Relaxed crystal structures

Zr8Ge7MoO32 (I-4), relaxed in HSE06:
{"group": "I-4", "cell": {"a": 6.911, "c": 21.057}, "sites": [["Zr", "4e", 0, 0, 0.248], ["Zr", "4f", 0, 0.5, 0.5004], ["Zr", "8g", 0.2455, 0.2505, 0.1247], ["Ge", "2a", 0, 0, 0], ["Ge", "2b", 0, 0, 0.5], ["Ge", "2c", 0, 0.5, 0.25], ["Ge", "8g", 0.2467, 0.749, 0.6243], ["Mo", "2d", 0, 0.5, 0.75], ["O", "8g", 0.0297, 0.2977, 0.9167], ["O", "8g", 0.0314, 0.7837, 0.6689], ["O", "8g", 0.0319, 0.2942, 0.4163], ["O", "8g", 0.034, 0.7929, 0.1647], ["O", "8g", 0.0452, 0.2185, 0.5416], ["O", "8g", 0.0469, 0.7203, 0.2907], ["O", "8g", 0.0479, 0.2196, 0.0405], ["O", "8g", 0.0545, 0.7353, 0.7944]]}

AlZr8Ge7O32 (I-4), relaxed in HSE06:
{"group": "I-4", "cell": {"a": 6.877, "c": 21.092}, "sites": [["Al", "2a", 0, 0, 0], ["Zr", "4e", 0, 0, 0.2504], ["Zr", "4f", 0, 0.5, 0.0013], ["Zr", "8g", 0.2469, 0.2509, 0.1244], ["Ge", "2b", 0, 0, 0.5], ["Ge", "2c", 0, 0.5, 0.25], ["Ge", "2d", 0, 0.5, 0.75], ["Ge", "8g", 0.2477, 0.2515, 0.8743], ["O", "8g", 0.0292, 0.797, 0.6659], ["O", "8g", 0.0302, 0.2974, 0.9161], ["O", "8g", 0.0313, 0.7978, 0.1661], ["O", "8g", 0.0345, 0.2959, 0.4158], ["O", "8g", 0.0468, 0.7189, 0.2911], ["O", "8g", 0.0466, 0.7196, 0.791], ["O", "8g", 0.0489, 0.2189, 0.5409], ["O", "8g", 0.0516, 0.2224, 0.041]]}

CrZr8Ge7O32 (I-4), relaxed in HSE06:
{"group": "I-4", "cell": {"a": 6.877, "c": 21.091}, "sites": [["Cr", "2a", 0, 0, 0], ["Zr", "4e", 0, 0, 0.25], ["Zr", "4f", 0, 0.5, 0.0004], ["Zr", "8g", 0.2495, 0.2502, 0.3751], ["Ge", "2b", 0, 0, 0.5], ["Ge", "2c", 0, 0.5, 0.25], ["Ge", "2d", 0, 0.5, 0.75], ["Ge", "8g", 0.2492, 0.7501, 0.875], ["O", "8g", 0.0304, 0.2026, 0.1659], ["O", "8g", 0.0307, 0.2031, 0.6658], ["O", "8g", 0.0313, 0.7029, 0.4157], ["O", "8g", 0.0307, 0.7046, 0.9165], ["O", "8g", 0.0475, 0.2805, 0.2908], ["O", "8g", 0.0469, 0.2807, 0.791], ["O", "8g", 0.0481, 0.7791, 0.0414], ["O", "8g", 0.0479, 0.7805, 0.5408]]}

PbZr8Ge7O32 (I-4), no spin, relaxed in HSE06:
{"group": "I-4", "cell": {"a": 6.942, "c": 21.143}, "sites": [["Zr", "4e", 0, 0, 0.2493], ["Zr", "4f", 0, 0.5, 0.5011], ["Zr", "8g", 0.2419, 0.2525, 0.1238], ["Ge", "2a", 0, 0, 0], ["Ge", "2b", 0, 0, 0.5], ["Ge", "2c", 0, 0.5, 0.25], ["Ge", "8g", 0.2458, 0.75, 0.6232], ["Pb", "2d", 0, 0.5, 0.75], ["O", "8g", 0.0291, 0.2983, 0.9166], ["O", "8g", 0.0293, 0.7863, 0.6666], ["O", "8g", 0.0317, 0.2953, 0.4171], ["O", "8g", 0.0369, 0.7901, 0.164], ["O", "8g", 0.0455, 0.2184, 0.5412], ["O", "8g", 0.0454, 0.7201, 0.2908], ["O", "8g", 0.0477, 0.2194, 0.0401], ["O", "8g", 0.0624, 0.7471, 0.795]]}

Zr8Ge7MoO32 (I-4), relaxed in PBEsol:
{"group": "I-4", "cell": {"a": 6.916, "c": 21.02}, "sites": [["Zr", "4e", 0, 0, 0.2481], ["Zr", "4f", 0, 0.5, 0.5004], ["Zr", "8g", 0.2457, 0.2508, 0.1246], ["Ge", "2a", 0, 0, 0], ["Ge", "2b", 0, 0, 0.5], ["Ge", "2c", 0, 0.5, 0.25], ["Ge", "8g", 0.2465, 0.7488, 0.6243], ["Mo", "2d", 0, 0.5, 0.75], ["O", "8g", 0.028, 0.2967, 0.9172], ["O", "8g", 0.0302, 0.7824, 0.6696], ["O", "8g", 0.0308, 0.2933, 0.4169], ["O", "8g", 0.0329, 0.7921, 0.1653], ["O", "8g", 0.0436, 0.2198, 0.5423], ["O", "8g", 0.0463, 0.7216, 0.2913], ["O", "8g", 0.047, 0.2209, 0.041], ["O", "8g", 0.0537, 0.735, 0.7947]]}

Zr8SnGe7O32 (I-4), relaxed in HSE06:
{"group": "I-4", "cell": {"a": 6.921, "c": 21.11}, "sites": [["Zr", "4e", 0, 0, 0.2493], ["Zr", "4f", 0, 0.5, 0.0011], ["Zr", "8g", 0.2443, 0.2488, 0.3744], ["Sn", "2a", 0, 0, 0], ["Ge", "2b", 0, 0, 0.5], ["Ge", "2c", 0, 0.5, 0.25], ["Ge", "2d", 0, 0.5, 0.75], ["Ge", "8g", 0.2469, 0.7502, 0.8738], ["O", "8g", 0.0295, 0.2022, 0.1665], ["O", "8g", 0.0301, 0.7135, 0.9171], ["O", "8g", 0.0313, 0.2047, 0.6666], ["O", "8g", 0.0349, 0.7077, 0.4145], ["O", "8g", 0.0458, 0.2813, 0.7912], ["O", "8g", 0.0459, 0.7798, 0.5408], ["O", "8g", 0.0475, 0.2806, 0.2904], ["O", "8g", 0.0575, 0.7611, 0.0438]]}

Zr8Ge7SiO32 (I-4), relaxed in HSE06:
{"group": "I-4", "cell": {"a": 6.853, "c": 21.092}, "sites": [["Zr", "4e", 0, 0, 0.2502], ["Zr", "4f", 0, 0.5, 0.0004], ["Zr", "8g", 0.2474, 0.2512, 0.6255], ["Ge", "2a", 0, 0, 0], ["Ge", "2b", 0, 0, 0.5], ["Ge", "2c", 0, 0.5, 0.25], ["Ge", "8g", 0.2489, 0.7496, 0.1255], ["Si", "2d", 0, 0.5, 0.75], ["O", "8g", 0.0292, 0.7996, 0.1665], ["O", "8g", 0.0298, 0.2982, 0.4155], ["O", "8g", 0.0311, 0.2972, 0.9155], ["O", "8g", 0.031, 0.8021, 0.6654], ["O", "8g", 0.0421, 0.7067, 0.789], ["O", "8g", 0.0471, 0.2194, 0.0411], ["O", "8g", 0.0478, 0.2199, 0.5408], ["O", "8g", 0.0487, 0.7192, 0.2908]]}

GaZr8Ge7O32 (I-4), relaxed in HSE06:
{"group": "I-4", "cell": {"a": 6.891, "c": 21.115}, "sites": [["Ga", "2a", 0, 0, 0], ["Zr", "4e", 0, 0, 0.2502], ["Zr", "4f", 0, 0.5, 0.0012], ["Zr", "8g", 0.2479, 0.252, 0.1249], ["Ge", "2b", 0, 0, 0.5], ["Ge", "2c", 0, 0.5, 0.25], ["Ge", "2d", 0, 0.5, 0.75], ["Ge", "8g", 0.2468, 0.2513, 0.8741], ["O", "8g", 0.0298, 0.2969, 0.916], ["O", "8g", 0.0298, 0.7969, 0.6662], ["O", "8g", 0.031, 0.7981, 0.1663], ["O", "8g", 0.0356, 0.2943, 0.4155], ["O", "8g", 0.0472, 0.7188, 0.2909], ["O", "8g", 0.0466, 0.7194, 0.7909], ["O", "8g", 0.0485, 0.2187, 0.541], ["O", "8g", 0.0546, 0.229, 0.0423]]}

MnZr8Ge7O32 (C2), relaxed in HSE06:
{"group": "C2", "cell": {"a": 9.67, "b": 21.069, "c": 6.801, "beta": 133.99}, "sites": [["Mn", "2a", 0, 0, 0], ["Zr", "2a", 0, 0.2629, 0], ["Zr", "2a", 0, 0.7634, 0], ["Zr", "2b", 0, 0.0146, 0.5], ["Zr", "2b", 0, 0.5148, 0.5], ["Zr", "4c", 0.2435, 0.3879, 0.4956], ["Zr", "4c", 0.2495, 0.637, 0.9963], ["Ge", "2a", 0, 0.5103, 0], ["Ge", "2b", 0, 0.2606, 0.5], ["Ge", "2b", 0, 0.7619, 0.5], ["Ge", "4c", 0.2489, 0.8889, 0.9986], ["Ge", "4c", 0.25, 0.1395, 0.5009], ["O", "4c", 0.0295, 0.1787, 0.2342], ["O", "4c", 0.03, 0.6792, 0.2331], ["O", "4c", 0.0299, 0.9317, 0.755], ["O", "4c", 0.0334, 0.4288, 0.7422], ["O", "4c", 0.0466, 0.051, 0.8383], ["O", "4c", 0.0471, 0.3037, 0.3285], ["O", "4c", 0.0469, 0.8048, 0.3284], ["O", "4c", 0.048, 0.5542, 0.8321], ["O", "4c", 0.1973, 0.0969, 0.6667], ["O", "4c", 0.197, 0.5992, 0.6663], ["O", "4c", 0.2024, 0.8472, 0.1722], ["O", "4c", 0.2045, 0.3472, 0.1741], ["O", "4c", 0.2204, 0.2219, 0.7661], ["O", "4c", 0.2205, 0.7227, 0.7669], ["O", "4c", 0.2225, 0.4713, 0.2646], ["O", "4c", 0.2386, 0.9733, 0.2962]]}

Zr8Ge7WO32 (I-4), relaxed in HSE06:
{"group": "I-4", "cell": {"a": 6.916, "c": 21.047}, "sites": [["Zr", "4e", 0, 0, 0.2479], ["Zr", "4f", 0, 0.5, 0.5005], ["Zr", "8g", 0.2448, 0.2507, 0.1247], ["Ge", "2a", 0, 0, 0], ["Ge", "2b", 0, 0, 0.5], ["Ge", "2c", 0, 0.5, 0.25], ["Ge", "8g", 0.2464, 0.7489, 0.6242], ["W", "2d", 0, 0.5, 0.75], ["O", "8g", 0.0295, 0.2977, 0.9167], ["O", "8g", 0.0321, 0.2939, 0.4163], ["O", "8g", 0.0316, 0.782, 0.6692], ["O", "8g", 0.0345, 0.7927, 0.1646], ["O", "8g", 0.0449, 0.2184, 0.5417], ["O", "8g", 0.0467, 0.7203, 0.2908], ["O", "8g", 0.0479, 0.2196, 0.0405], ["O", "8g", 0.0562, 0.7368, 0.7944]]}
